Relaxed structures: Fm-3m Al(111) on P6/mmm TiB2(10-11)

9 cells of Al(111) on 5 of TiB2(10-11), with [1-10] along [10-1-2]; the film is strained by +3.5% and −1.6% in the plane and −0.5% along its normal. The learned potential PET-MAD placed the film on the substrate, for up to three pairs of terminations. DFT then relaxed up to 6 Å on each side of the interface, with the rest of the substrate held and the rest of the film rigid, and the same atoms of each slab alone.

The interface (Al54B60Ti30), relaxed in r2SCAN+rVV10:
144
Lattice="0 8.302 0 -7.5661 -4.151 0 0 0 38.4" pbc="T T F"
B -7.564 -2.385 7.158
B -4.538 -2.384 7.158
B -6.051 1.766 7.158
B -3.024 1.766 7.158
B -1.511 5.918 7.158
Ti -7.565 0.076 7.461
Ti -4.539 0.076 7.461
Ti -1.512 0.076 7.461
Ti -6.052 4.227 7.461
Ti -3.026 4.227 7.461
B -6.051 -1.758 7.621
B -7.564 2.393 7.621
B -4.538 2.393 7.621
B -1.512 2.393 7.621
B -3.025 6.544 7.621
B -6.052 -0.671 9.1
B -3.026 -0.671 9.1
B -4.539 3.48 9.1
B -1.513 3.48 9.1
B 0.001 7.631 9.1
Ti -4.539 -2.464 9.464
Ti -6.053 1.687 9.464
Ti -3.026 1.687 9.464
Ti 0 1.687 9.464
Ti -1.513 5.838 9.464
B -4.54 -0.111 9.77
B -1.514 -0.111 9.77
B -6.053 4.04 9.77
B -3.027 4.04 9.77
B 0 4.04 9.77
B -6.053 -3.169 11.143
B -4.539 0.982 11.143
B -1.513 0.982 11.143
B -3.026 5.133 11.143
B 0 5.133 11.143
Ti -6.053 -0.814 11.466
Ti -3.026 -0.814 11.466
Ti -4.54 3.337 11.466
Ti -1.513 3.337 11.466
Ti 0 7.488 11.466
B -6.053 1.538 11.805
B -3.026 1.538 11.805
B 0 1.538 11.805
B -4.54 5.689 11.805
B -1.513 5.689 11.805
B -4.54 -1.51 13.16
B -6.053 2.641 13.16
B -3.026 2.641 13.16
B 0 2.641 13.16
B -1.513 6.792 13.16
Ti -6.053 -3.31 13.495
Ti -4.534 0.84 13.496
Ti -1.51 0.844 13.5
Ti -3.022 4.994 13.497
Ti 0 4.994 13.496
B -6.051 -0.953 13.826
B -3.02 -0.954 13.83
B -4.535 3.2 13.823
B -1.51 3.199 13.832
B -0.001 7.348 13.829
B -6.051 0.14 15.191
B -3.017 0.139 15.198
B -0.004 0.141 15.195
B -4.538 4.292 15.188
B -1.512 4.292 15.204
Ti -7.565 -1.654 15.546
Ti -4.528 -1.661 15.528
Ti -6.051 2.488 15.523
Ti -3.017 2.495 15.543
Ti -1.509 6.643 15.552
B -4.522 0.699 15.849
B -6.058 4.854 15.847
B -7.563 0.703 15.871
B -1.507 0.701 15.88
B -3.02 4.852 15.868
B -6.053 -2.355 17.232
B -4.532 1.791 17.226
B -7.558 1.785 17.271
B -1.507 1.818 17.263
B -3.026 5.933 17.267
Ti -5.998 -0.008 17.484
Ti -3.015 -0.008 17.542
Ti -7.553 4.145 17.529
Ti -4.586 4.135 17.48
Ti -1.517 4.168 17.558
B -6.042 2.325 17.842
B -7.544 -1.754 17.897
B -4.534 -1.827 17.855
B -3.037 2.398 17.898
B -1.507 6.487 17.94
Al -6.163 -2.736 19.472
Al -4.404 1.409 19.467
Al -1.491 2.252 19.581
Al -1.458 -0.334 19.837
Al -4.034 -1.222 19.878
Al -6.452 2.993 19.873
Al -3.646 3.992 19.909
Al -6.795 -0.152 19.978
Al -1.446 5.389 19.971
Al -5.642 -1.492 22.11
Al -5.629 1.328 22.113
Al -0.592 1.282 22.05
Al -3.096 2.62 22.122
Al -3.146 -0.089 22.191
Al -0.619 4.043 22.239
Al -5.609 4.099 22.157
Al -3.105 5.447 22.152
Al -0.579 6.816 22.164
Al -7.321 -1.52 24.457
Al -4.799 -0.136 24.457
Al -7.321 1.247 24.457
Al -2.277 1.247 24.457
Al -4.799 2.631 24.457
Al -7.321 4.015 24.457
Al -2.277 4.015 24.457
Al -4.799 5.398 24.457
Al -2.277 6.782 24.457
Al -6.481 -2.904 26.743
Al -3.959 -1.52 26.743
Al -6.481 -0.136 26.743
Al -1.437 -0.136 26.743
Al -3.959 1.247 26.743
Al -6.481 2.631 26.743
Al -1.437 2.631 26.743
Al -3.959 4.015 26.743
Al -1.437 5.398 26.743
Al -5.604 -1.522 29.022
Al -3.083 -0.139 29.022
Al -5.604 1.245 29.022
Al -0.561 1.245 29.022
Al -3.083 2.629 29.022
Al -5.604 4.012 29.022
Al -0.561 4.012 29.022
Al -3.083 5.396 29.022
Al -0.561 6.78 29.022
Al -7.273 -1.519 31.329
Al -4.751 -0.135 31.329
Al -7.273 1.248 31.329
Al -2.229 1.248 31.329
Al -4.751 2.632 31.329
Al -7.273 4.016 31.329
Al -2.229 4.016 31.329
Al -4.751 5.399 31.329
Al -2.229 6.783 31.329

The strained slab of Fm-3m Al(111) alone (Al54), relaxed in r2SCAN+rVV10:
54
Lattice="0 8.302 0 -7.5661 -4.151 0 0 0 25.6" pbc="T T F"
Al -6.431 -2.823 6.983
Al -3.909 -1.439 6.983
Al -6.431 -0.056 6.983
Al -1.387 -0.056 6.982
Al -3.909 1.328 6.983
Al -6.431 2.712 6.983
Al -1.387 2.712 6.983
Al -3.909 4.095 6.983
Al -1.387 5.479 6.982
Al -5.568 -1.463 9.335
Al -3.046 -0.08 9.335
Al -5.568 1.304 9.335
Al -0.524 1.304 9.335
Al -3.046 2.688 9.335
Al -5.568 4.072 9.335
Al -0.524 4.072 9.335
Al -3.046 5.455 9.335
Al -0.524 6.839 9.335
Al -7.233 -1.492 11.656
Al -4.711 -0.108 11.656
Al -7.233 1.276 11.656
Al -2.189 1.276 11.656
Al -4.711 2.659 11.656
Al -7.233 4.043 11.656
Al -2.189 4.043 11.656
Al -4.711 5.427 11.656
Al -2.189 6.81 11.656
Al -6.392 -2.875 13.941
Al -3.87 -1.492 13.941
Al -6.392 -0.108 13.941
Al -1.348 -0.108 13.941
Al -3.87 1.276 13.941
Al -6.392 2.659 13.941
Al -1.348 2.659 13.941
Al -3.87 4.043 13.941
Al -1.348 5.427 13.941
Al -5.516 -1.494 16.22
Al -2.994 -0.11 16.22
Al -5.516 1.274 16.22
Al -0.472 1.274 16.22
Al -2.994 2.657 16.22
Al -5.516 4.041 16.22
Al -0.472 4.041 16.22
Al -2.994 5.425 16.22
Al -0.472 6.808 16.22
Al -7.185 -1.49 18.528
Al -4.663 -0.107 18.528
Al -7.185 1.277 18.528
Al -2.141 1.277 18.528
Al -4.663 2.661 18.528
Al -7.185 4.044 18.528
Al -2.141 4.044 18.528
Al -4.663 5.428 18.528
Al -2.141 6.812 18.528
